Relaxed structures from a DFT study of the Al vacancy at the threading edge (a-type) dislocation in AlN (P63mc)

They can include metastable forms and reference structures, such as a clean host or a free molecule. Learned potentials proposed many of the starting structures, and made any amorphous part.

The defect in the dipole's cell (Al339N340, charge -3), relaxed in r2SCAN:
679
Lattice="26.4386 0 -0.0002 1.6211 26.9622 -0.0001 0 0 9.9566" pbc="T T T"
Al 23.964 21.797 0.015
Al 20.12 21.959 0.043
Al 16.967 22.108 0
Al 25.488 24.537 0.001
Al 18.801 24.638 0.009
N 20.801 19.047 1.707
N 23.625 18.996 1.702
N 8.985 9.057 1.831
N 23.672 13.611 1.849
N 22.199 16.284 1.834
N 19.294 16.449 1.85
N 25.111 16.393 1.833
N 19.966 22.022 1.819
N 24.324 21.969 1.799
N 18.91 0.214 1.903
N 22.181 0.181 1.9
N 25.495 0.288 1.899
N 2.371 0.431 1.9
N 15.589 0.383 1.905
N 5.691 0.595 1.903
N 12.276 0.561 1.906
N 8.984 0.661 1.906
N 20.564 2.839 1.899
N 23.802 2.848 1.9
N 17.317 2.913 1.903
N 0.641 2.95 1.901
N 3.954 3.107 1.903
N 14.017 3.081 1.906
N 7.315 3.305 1.907
N 10.666 3.293 1.909
N 19.004 5.529 1.898
N 22.185 5.493 1.895
N 25.375 5.533 1.897
N 15.798 5.643 1.905
N 2.164 5.655 1.903
N 5.459 5.865 1.912
N 12.517 5.854 1.915
N 8.98 6.247 1.94
N 20.659 8.198 1.885
N 23.724 8.195 1.885
N 17.615 8.291 1.889
N 26.778 8.284 1.886
N 3.34 8.465 1.885
N 14.626 8.466 1.888
N 11.755 8.743 1.867
N 6.213 8.75 1.864
N 22.194 10.895 1.87
N 25.18 10.949 1.872
N 19.212 10.964 1.875
N 1.692 11.121 1.877
N 16.269 11.139 1.882
N 4.594 11.37 1.877
N 13.37 11.374 1.88
N 7.489 11.617 1.866
N 10.479 11.617 1.868
N 20.72 13.628 1.853
N 17.797 13.808 1.87
N 26.603 13.772 1.862
N 3.067 14.02 1.875
N 14.893 14.038 1.881
N 5.992 14.233 1.876
N 11.972 14.238 1.879
N 8.983 14.307 1.878
N 1.547 16.676 1.863
N 16.411 16.708 1.874
N 4.482 16.876 1.876
N 13.476 16.891 1.882
N 7.474 16.98 1.882
N 10.487 16.984 1.884
N 26.384 19.326 1.851
N 18.01 19.37 1.872
N 2.887 19.509 1.871
N 15.061 19.539 1.882
N 5.913 19.629 1.882
N 12.038 19.645 1.887
N 8.977 19.676 1.887
N 27.426 22.05 1.887
N 16.9 22.109 1.899
N 4.192 22.213 1.888
N 7.382 22.309 1.892
N 10.557 22.326 1.894
N 13.727 22.259 1.895
N 22.155 24.441 1.9
N 25.548 24.606 1.905
N 2.42 24.73 1.894
N 18.766 24.671 1.912
N 15.472 24.819 1.901
N 5.711 24.882 1.896
N 12.21 24.944 1.9
N 8.969 24.966 1.899
Al 20.718 15.427 2.444
Al 23.672 15.407 2.438
Al 22.203 18.168 2.362
Al 25.01 18.199 2.409
Al 19.41 18.266 2.434
Al 25.792 21.075 2.414
Al 23.901 23.591 2.443
Al 18.933 2.007 2.48
Al 22.179 1.972 2.478
Al 25.457 2.067 2.48
Al 2.322 2.217 2.481
Al 15.64 2.166 2.483
Al 5.659 2.394 2.481
Al 12.316 2.36 2.483
Al 8.989 2.472 2.482
Al 20.587 4.629 2.482
Al 23.785 4.639 2.482
Al 0.573 4.736 2.483
Al 17.381 4.705 2.484
Al 3.845 4.891 2.487
Al 14.125 4.867 2.489
Al 7.211 5.095 2.506
Al 10.779 5.08 2.51
Al 19.108 7.325 2.484
Al 22.19 7.288 2.482
Al 25.278 7.329 2.483
Al 1.907 7.445 2.487
Al 16.055 7.436 2.489
Al 4.904 7.629 2.491
Al 13.065 7.62 2.493
Al 7.727 7.931 2.5
Al 10.238 7.923 2.5
Al 20.686 9.995 2.477
Al 23.701 9.992 2.476
Al 17.693 10.091 2.482
Al 26.702 10.083 2.479
Al 3.221 10.264 2.482
Al 14.745 10.269 2.485
Al 6.12 10.526 2.482
Al 11.846 10.522 2.484
Al 8.984 10.757 2.482
Al 22.193 12.69 2.462
Al 25.173 12.745 2.465
Al 19.22 12.762 2.47
Al 1.676 12.921 2.473
Al 16.289 12.942 2.478
Al 4.585 13.162 2.48
Al 13.379 13.168 2.483
Al 7.502 13.37 2.486
Al 10.464 13.371 2.487
Al 17.805 15.61 2.468
Al 26.601 15.569 2.458
Al 3.058 15.821 2.472
Al 14.904 15.839 2.48
Al 5.997 16.011 2.482
Al 11.965 16.017 2.486
Al 8.981 16.08 2.486
Al 1.444 18.48 2.459
Al 16.51 18.512 2.473
Al 4.417 18.665 2.475
Al 13.534 18.681 2.482
Al 7.451 18.764 2.481
Al 10.503 18.769 2.483
Al 18.512 21.126 2.458
Al 2.612 21.283 2.459
Al 15.294 21.318 2.474
Al 5.802 21.412 2.472
Al 12.131 21.43 2.477
Al 8.972 21.461 2.477
Al 20.417 23.642 2.465
Al 27.217 23.82 2.456
Al 17.101 23.886 2.469
Al 4.089 23.993 2.469
Al 13.822 24.045 2.476
Al 7.352 24.096 2.475
Al 10.585 24.115 2.477
Al 22.163 26.251 2.467
Al 18.842 26.43 2.484
Al 25.478 26.362 2.477
Al 2.355 26.509 2.474
Al 15.529 26.606 2.479
Al 5.676 26.67 2.476
Al 12.237 26.74 2.479
Al 8.968 26.762 2.478
N 22.191 17.981 4.242
N 8.984 10.726 4.34
N 22.192 12.656 4.347
N 23.691 15.348 4.314
N 20.696 15.367 4.322
N 26.612 15.548 4.344
N 19.421 18.25 4.335
N 25.005 18.177 4.302
N 18.927 2.038 4.392
N 22.184 2.004 4.39
N 25.46 2.094 4.39
N 2.327 2.249 4.391
N 15.636 2.192 4.396
N 5.666 2.424 4.396
N 12.307 2.39 4.399
N 8.988 2.498 4.398
N 20.588 4.645 4.386
N 17.382 4.722 4.39
N 23.787 4.656 4.385
N 0.571 4.754 4.387
N 3.843 4.914 4.393
N 14.126 4.886 4.396
N 7.226 5.128 4.401
N 10.755 5.115 4.403
N 19.111 7.32 4.377
N 22.19 7.286 4.375
N 25.275 7.326 4.375
N 1.894 7.436 4.375
N 16.067 7.425 4.378
N 4.874 7.603 4.371
N 13.095 7.594 4.374
N 7.696 7.841 4.352
N 10.269 7.834 4.354
N 20.682 9.977 4.365
N 23.704 9.974 4.364
N 17.684 10.07 4.37
N 26.711 10.063 4.367
N 3.228 10.242 4.37
N 14.738 10.245 4.374
N 6.126 10.496 4.363
N 11.841 10.491 4.366
N 19.203 12.729 4.356
N 25.188 12.713 4.35
N 1.693 12.897 4.363
N 16.273 12.918 4.369
N 4.603 13.136 4.367
N 13.363 13.142 4.371
N 7.511 13.348 4.361
N 10.456 13.348 4.363
N 17.795 15.59 4.357
N 3.074 15.796 4.363
N 14.89 15.814 4.371
N 6.008 15.994 4.368
N 11.955 16 4.372
N 8.982 16.066 4.37
N 1.445 18.456 4.351
N 16.513 18.49 4.366
N 4.421 18.654 4.369
N 13.532 18.67 4.377
N 7.454 18.758 4.375
N 10.502 18.763 4.377
N 18.551 21.125 4.393
N 25.774 21.071 4.373
N 2.606 21.291 4.378
N 15.307 21.324 4.388
N 5.804 21.421 4.381
N 12.133 21.437 4.385
N 8.973 21.469 4.383
N 20.457 23.697 4.392
N 23.856 23.668 4.382
N 17.092 23.916 4.389
N 27.228 23.857 4.378
N 4.098 24.02 4.383
N 7.357 24.118 4.386
N 10.584 24.133 4.387
N 13.815 24.066 4.389
N 22.161 26.309 4.389
N 18.843 26.449 4.399
N 25.475 26.387 4.394
N 2.364 26.545 4.388
N 15.52 26.637 4.395
N 5.685 26.703 4.39
N 8.971 26.788 4.391
N 12.231 26.766 4.393
Al 5.441 5.872 4.947
Al 12.536 5.857 4.949
Al 8.982 6.3 4.87
Al 23.673 13.612 4.947
Al 22.2 16.274 4.889
Al 25.071 16.423 4.927
Al 19.338 16.478 4.94
Al 23.483 19.046 4.924
Al 26.294 19.312 4.933
Al 27.332 22.052 4.948
Al 18.912 0.217 4.966
Al 22.181 0.185 4.964
Al 25.479 0.287 4.967
Al 2.362 0.449 4.966
Al 15.606 0.378 4.97
Al 5.689 0.613 4.966
Al 12.284 0.572 4.967
Al 8.987 0.674 4.966
Al 20.565 2.844 4.968
Al 17.321 2.923 4.968
Al 23.801 2.858 4.966
Al 0.633 2.963 4.967
Al 3.947 3.127 4.965
Al 14.025 3.092 4.968
Al 7.314 3.327 4.96
Al 10.669 3.312 4.961
Al 19.011 5.534 4.967
Al 22.185 5.499 4.967
Al 25.368 5.542 4.965
Al 15.814 5.648 4.965
Al 2.148 5.664 4.963
Al 20.661 8.198 4.967
Al 23.722 8.197 4.966
Al 17.622 8.286 4.97
Al 26.771 8.283 4.968
Al 3.329 8.454 4.971
Al 14.637 8.453 4.973
Al 6.214 8.717 4.964
Al 11.753 8.708 4.966
Al 8.984 8.999 4.952
Al 22.193 10.895 4.961
Al 25.181 10.947 4.962
Al 19.21 10.96 4.965
Al 1.693 11.115 4.966
Al 16.268 11.13 4.97
Al 4.601 11.353 4.969
Al 13.363 11.355 4.972
Al 7.497 11.592 4.971
Al 10.47 11.591 4.972
Al 20.719 13.628 4.95
Al 17.803 13.811 4.962
Al 26.599 13.778 4.955
Al 3.071 14.01 4.964
Al 14.891 14.025 4.97
Al 5.999 14.219 4.971
Al 11.965 14.223 4.974
Al 8.983 14.295 4.973
Al 1.528 16.672 4.954
Al 16.431 16.702 4.965
Al 4.474 16.867 4.968
Al 13.484 16.881 4.974
Al 7.471 16.974 4.973
Al 10.489 16.978 4.975
Al 20.967 19.109 4.989
Al 18.099 19.356 4.953
Al 2.841 19.503 4.964
Al 15.105 19.53 4.974
Al 5.895 19.628 4.971
Al 12.054 19.642 4.975
Al 8.976 19.676 4.974
N 22.199 20.791 5.032
Al 23.951 21.851 4.978
Al 16.999 22.107 4.966
Al 4.16 22.221 4.963
Al 7.374 22.318 4.968
Al 10.565 22.333 4.97
Al 13.76 22.262 4.97
Al 22.161 24.462 4.952
Al 18.818 24.612 4.965
Al 25.499 24.554 4.954
Al 2.396 24.737 4.961
Al 15.496 24.82 4.967
Al 5.702 24.897 4.965
Al 8.969 24.979 4.967
Al 12.22 24.953 4.968
Al 20.363 21.89 5.05
N 11.755 8.743 6.845
N 6.212 8.751 6.842
N 8.985 9.057 6.809
N 22.194 10.891 6.847
N 25.18 10.946 6.849
N 7.488 11.617 6.845
N 10.48 11.617 6.846
N 20.72 13.618 6.829
N 23.674 13.6 6.824
N 17.806 13.818 6.85
N 26.596 13.781 6.841
N 22.202 16.226 6.755
N 25.084 16.411 6.803
N 19.327 16.471 6.821
N 1.535 16.682 6.842
N 23.554 19.024 6.766
N 20.913 19.107 6.835
N 26.357 19.329 6.807
N 18.044 19.373 6.83
N 2.872 19.511 6.849
N 18.911 0.207 6.881
N 22.181 0.171 6.879
N 25.487 0.27 6.879
N 2.369 0.428 6.878
N 15.593 0.372 6.883
N 5.691 0.594 6.881
N 12.277 0.559 6.884
N 8.984 0.66 6.884
N 20.565 2.834 6.878
N 23.802 2.844 6.878
N 0.638 2.944 6.879
N 17.318 2.911 6.882
N 3.953 3.106 6.882
N 14.018 3.078 6.884
N 7.314 3.305 6.886
N 10.666 3.292 6.887
N 19.005 5.527 6.877
N 22.185 5.491 6.874
N 25.375 5.532 6.875
N 15.799 5.642 6.884
N 2.163 5.653 6.881
N 5.458 5.865 6.891
N 12.518 5.853 6.893
N 8.98 6.247 6.918
N 20.659 8.196 6.864
N 23.724 8.193 6.862
N 17.615 8.29 6.867
N 26.778 8.283 6.864
N 3.339 8.466 6.864
N 14.627 8.467 6.867
N 19.212 10.962 6.853
N 1.69 11.124 6.856
N 16.272 11.143 6.861
N 4.593 11.371 6.855
N 13.371 11.375 6.859
N 3.064 14.023 6.853
N 14.897 14.041 6.859
N 5.991 14.234 6.855
N 11.973 14.239 6.858
N 8.983 14.307 6.856
N 16.425 16.714 6.853
N 4.476 16.877 6.854
N 13.483 16.892 6.861
N 7.472 16.98 6.86
N 10.489 16.985 6.862
N 15.078 19.54 6.861
N 5.907 19.629 6.861
N 12.044 19.644 6.866
N 8.977 19.675 6.865
N 24.111 21.843 6.864
N 20.138 21.94 6.884
N 16.933 22.111 6.867
N 27.389 22.051 6.851
N 4.181 22.212 6.865
N 7.379 22.308 6.87
N 10.559 22.325 6.873
N 13.737 22.258 6.873
N 22.155 24.441 6.873
N 18.78 24.639 6.876
N 25.523 24.551 6.869
N 2.415 24.724 6.872
N 15.476 24.814 6.879
N 5.71 24.88 6.874
N 12.211 24.943 6.878
N 8.969 24.965 6.877
Al 22.438 20.591 7.157
Al 22.193 12.681 7.441
Al 25.174 12.739 7.444
Al 19.219 12.758 7.449
Al 20.718 15.403 7.427
Al 23.676 15.38 7.421
Al 17.824 15.625 7.446
Al 26.586 15.581 7.437
Al 22.206 17.958 7.392
Al 25.017 18.201 7.401
Al 19.423 18.28 7.419
Al 1.428 18.486 7.441
Al 18.531 21.132 7.409
Al 25.801 21.068 7.414
Al 2.598 21.285 7.438
Al 15.31 21.321 7.446
Al 5.798 21.412 7.45
Al 23.871 23.599 7.448
Al 20.419 23.655 7.444
Al 27.218 23.817 7.444
Al 17.102 23.886 7.448
Al 4.088 23.992 7.449
Al 18.932 2.003 7.459
Al 22.181 1.966 7.457
Al 25.453 2.057 7.458
Al 2.32 2.214 7.459
Al 15.642 2.161 7.461
Al 5.659 2.393 7.46
Al 12.317 2.359 7.461
Al 8.989 2.471 7.46
Al 20.587 4.626 7.46
Al 23.785 4.636 7.46
Al 0.571 4.732 7.462
Al 17.381 4.703 7.463
Al 3.845 4.89 7.465
Al 14.125 4.865 7.467
Al 7.211 5.095 7.484
Al 10.779 5.079 7.488
Al 19.108 7.324 7.463
Al 22.19 7.286 7.46
Al 25.278 7.327 7.461
Al 1.906 7.444 7.466
Al 16.055 7.436 7.467
Al 4.904 7.629 7.47
Al 13.065 7.621 7.472
Al 7.727 7.931 7.478
Al 10.238 7.924 7.479
Al 20.685 9.993 7.455
Al 23.701 9.989 7.454
Al 17.693 10.091 7.46
Al 26.703 10.082 7.457
Al 3.219 10.266 7.46
Al 14.746 10.271 7.463
Al 6.12 10.527 7.46
Al 11.847 10.523 7.462
Al 8.984 10.757 7.461
Al 1.672 12.926 7.452
Al 16.294 12.949 7.457
Al 4.583 13.164 7.458
Al 13.382 13.17 7.461
Al 7.501 13.371 7.464
Al 10.465 13.371 7.465
Al 3.05 15.824 7.452
Al 14.913 15.843 7.458
Al 5.993 16.013 7.46
Al 11.969 16.019 7.464
Al 8.981 16.081 7.464
Al 16.533 18.52 7.453
Al 4.409 18.667 7.453
Al 13.544 18.682 7.46
Al 7.449 18.765 7.459
Al 10.506 18.769 7.461
Al 12.136 21.43 7.455
Al 8.972 21.461 7.455
Al 13.823 24.044 7.454
Al 7.352 24.095 7.453
Al 10.586 24.114 7.455
Al 22.162 26.25 7.452
Al 25.468 26.332 7.453
Al 18.846 26.413 7.454
Al 2.354 26.504 7.454
Al 15.53 26.604 7.456
Al 5.676 26.669 7.454
Al 12.237 26.739 7.457
Al 8.968 26.761 7.456
N 22.206 17.885 9.219
N 22.463 20.656 9.22
N 4.874 7.603 9.349
N 7.696 7.841 9.33
N 10.269 7.834 9.332
N 20.681 9.975 9.344
N 23.704 9.972 9.342
N 17.684 10.068 9.349
N 26.711 10.061 9.345
N 3.228 10.242 9.348
N 6.126 10.496 9.341
N 11.841 10.491 9.344
N 8.984 10.726 9.318
N 19.201 12.725 9.334
N 22.192 12.651 9.325
N 25.191 12.707 9.329
N 1.693 12.897 9.34
N 16.273 12.919 9.346
N 4.602 13.136 9.345
N 13.364 13.142 9.349
N 7.511 13.348 9.339
N 10.456 13.348 9.341
N 23.69 15.334 9.299
N 20.698 15.355 9.307
N 26.608 15.547 9.319
N 17.801 15.591 9.332
N 3.073 15.795 9.34
N 14.892 15.815 9.348
N 6.007 15.994 9.346
N 11.956 16 9.349
N 8.982 16.066 9.348
N 19.395 18.237 9.275
N 25.029 18.162 9.251
N 1.446 18.456 9.33
N 16.515 18.494 9.345
N 4.421 18.654 9.346
N 18.491 21.119 9.333
N 25.826 21.053 9.321
N 18.926 2.037 9.37
N 22.184 2 9.368
N 25.459 2.09 9.367
N 2.327 2.248 9.369
N 15.634 2.194 9.372
N 5.665 2.424 9.375
N 12.307 2.391 9.377
N 8.988 2.498 9.376
N 20.588 4.643 9.364
N 17.382 4.722 9.368
N 23.787 4.654 9.363
N 0.571 4.752 9.365
N 3.843 4.913 9.371
N 14.125 4.887 9.374
N 7.226 5.128 9.379
N 10.755 5.116 9.381
N 19.111 7.319 9.355
N 22.19 7.285 9.353
N 25.276 7.325 9.353
N 1.894 7.435 9.353
N 16.067 7.425 9.356
N 13.094 7.594 9.352
N 14.738 10.246 9.352
N 13.532 18.67 9.354
N 7.454 18.758 9.353
N 10.502 18.763 9.355
N 2.612 21.293 9.351
N 15.296 21.326 9.36
N 5.806 21.422 9.358
N 12.13 21.437 9.362
N 8.973 21.469 9.361
N 20.425 23.727 9.358
N 23.847 23.667 9.352
N 17.086 23.918 9.371
N 27.227 23.852 9.361
N 4.099 24.021 9.361
N 7.357 24.118 9.364
N 10.584 24.134 9.366
N 13.813 24.067 9.367
N 22.157 26.304 9.371
N 25.474 26.374 9.366
N 2.363 26.543 9.366
N 18.836 26.456 9.37
N 15.518 26.639 9.372
N 5.685 26.703 9.368
N 8.971 26.788 9.37
N 12.231 26.767 9.371
Al 8.982 6.301 9.848
Al 18.91 0.217 9.944
Al 22.182 0.178 9.941
Al 25.475 0.282 9.943
Al 2.362 0.448 9.945
Al 15.602 0.384 9.948
Al 5.689 0.613 9.944
Al 12.283 0.573 9.946
Al 8.986 0.674 9.944
Al 20.566 2.842 9.945
Al 17.321 2.923 9.946
Al 23.8 2.856 9.945
Al 0.632 2.962 9.944
Al 3.947 3.127 9.944
Al 14.024 3.094 9.945
Al 7.314 3.327 9.938
Al 10.669 3.312 9.939
Al 19.011 5.533 9.945
Al 22.185 5.498 9.945
Al 25.368 5.541 9.944
Al 15.813 5.648 9.943
Al 2.148 5.663 9.941
Al 5.441 5.871 9.925
Al 12.535 5.857 9.927
Al 20.661 8.197 9.945
Al 23.722 8.195 9.944
Al 17.621 8.285 9.949
Al 26.772 8.281 9.946
Al 3.329 8.454 9.949
Al 6.214 8.717 9.942
Al 11.753 8.709 9.944
Al 8.984 8.999 9.93
Al 22.193 10.891 9.94
Al 25.182 10.944 9.941
Al 19.21 10.958 9.944
Al 1.693 11.115 9.944
Al 16.269 11.13 9.947
Al 4.601 11.353 9.947
Al 13.364 11.356 9.95
Al 7.497 11.592 9.949
Al 10.47 11.591 9.95
Al 20.717 13.619 9.933
Al 23.676 13.602 9.93
Al 17.804 13.812 9.939
Al 26.598 13.779 9.933
Al 3.07 14.01 9.942
Al 14.891 14.026 9.948
Al 5.999 14.219 9.949
Al 22.202 16.24 9.94
Al 25.066 16.428 9.916
Al 19.344 16.483 9.928
Al 1.525 16.672 9.932
Al 16.435 16.702 9.942
Al 4.473 16.868 9.946
Al 23.483 19.036 9.874
Al 20.98 19.071 9.89
Al 26.289 19.306 9.93
Al 2.841 19.504 9.941
Al 5.895 19.628 9.948
Al 27.336 22.044 9.943
Al 4.162 22.22 9.942
Al 7.374 22.318 9.946
Al 10.564 22.333 9.948
Al 13.754 22.262 9.949
Al 22.158 24.447 9.94
Al 2.395 24.736 9.943
Al 15.49 24.824 9.949
Al 5.702 24.897 9.944
Al 8.969 24.979 9.946
Al 12.218 24.954 9.947
Al 14.637 8.453 9.951
Al 11.965 14.223 9.952
Al 8.982 14.295 9.951
Al 13.485 16.881 9.951
Al 7.471 16.974 9.951
Al 10.489 16.978 9.953
Al 18.106 19.346 9.952
Al 15.103 19.531 9.951
Al 12.054 19.642 9.952
Al 8.976 19.676 9.951
